Relaxed crystal structures

Zn2GaSbN4 (I-4m2), relaxed in r2SCAN+rVV10:
{"group": "I-4m2", "cell": {"a": 4.299, "c": 8.964}, "sites": [["Zn", "2a", 0, 0, 0], ["Zn", "2c", 0, 0.5, 0.25], ["Ga", "2b", 0, 0, 0.5], ["Sb", "2d", 0, 0.5, 0.75], ["N", "4e", 0, 0, 0.2686], ["N", "4f", 0, 0.5, 0.5202]]}

Zn2GaSbN4 (I-4), relaxed in r2SCAN+rVV10:
{"group": "I-4", "cell": {"a": 4.642, "c": 9.168}, "sites": [["Zn", "2a", 0, 0, 0], ["Zn", "2c", 0, 0.5, 0.25], ["Ga", "2d", 0, 0.5, 0.75], ["Sb", "2b", 0, 0, 0.5], ["N", "8g", 0.2625, 0.2453, 0.1275]]}

Zn2GaSbN4 (Pm), relaxed in r2SCAN+rVV10:
{"group": "Pm", "cell": {"a": 5.302, "b": 3.246, "c": 5.469, "beta": 96.07}, "sites": [["Ga", "1a", 0, 0, 0], ["Sb", "1b", 0.5293, 0.5, -0.125], ["Zn", "1a", 0.412, 0, 0.4056], ["Zn", "1b", 0.9225, 0.5, 0.4993], ["N", "1a", 0.3631, 0, 0.0424], ["N", "1b", 0.8582, 0.5, 0.1302], ["N", "1a", 0.7627, 0, 0.6959], ["N", "1b", 0.2954, 0.5, 0.5606]]}

Zn2ScSbN4 (Pm), relaxed in r2SCAN+rVV10:
{"group": "Pm", "cell": {"a": 5.552, "b": 3.188, "c": 5.324, "beta": 90.16}, "sites": [["Sc", "1a", 0, 0, 0], ["Sb", "1b", 0.5049, 0.5, 0.0094], ["Zn", "1a", 0.3237, 0, 0.5515], ["Zn", "1b", 0.8433, 0.5, 0.5486], ["N", "1a", 0.3414, 0, 0.1895], ["N", "1b", 0.8266, 0.5, 0.1921], ["N", "1a", 0.6504, 0, 0.755], ["N", "1b", 0.1746, 0.5, 0.7442]]}

Zn2GaSbN4 (Pmn21), relaxed in r2SCAN+rVV10:
{"group": "Pmn2_1", "cell": {"a": 6.481, "b": 5.704, "c": 5.335}, "sites": [["Zn", "4b", 0.2499, 0.3346, 0], ["Ga", "2a", 0, 0.8321, 0.0005], ["Sb", "2a", 0.5, 0.8374, 0.0012], ["N", "4b", 0.2534, 0.329, 0.3822], ["N", "2a", 0, 0.8381, 0.3645], ["N", "2a", 0.5, 0.8464, 0.3751]]}

Zn2GaSbN4 (P21/c), relaxed in r2SCAN+rVV10:
{"group": "P2_1/n", "cell": {"a": 6.624, "b": 11.296, "c": 5.468, "beta": 90.08}, "sites": [["Zn", "4e", 0.5138, 0.1685, 0.3155], ["Ga", "4e", 0, 0.168, 0.3203], ["Zn", "4e", 0.7571, 0.4211, 0.1951], ["Sb", "4e", 0.2573, 0.4147, 0.3187], ["N", "4e", 0.0149, 0.328, 0.1993], ["N", "4e", 0.4941, 0.3314, 0.1803], ["N", "4e", 0.2509, 0.0792, 0.296], ["N", "4e", 0.7655, 0.0887, 0.1856]]}
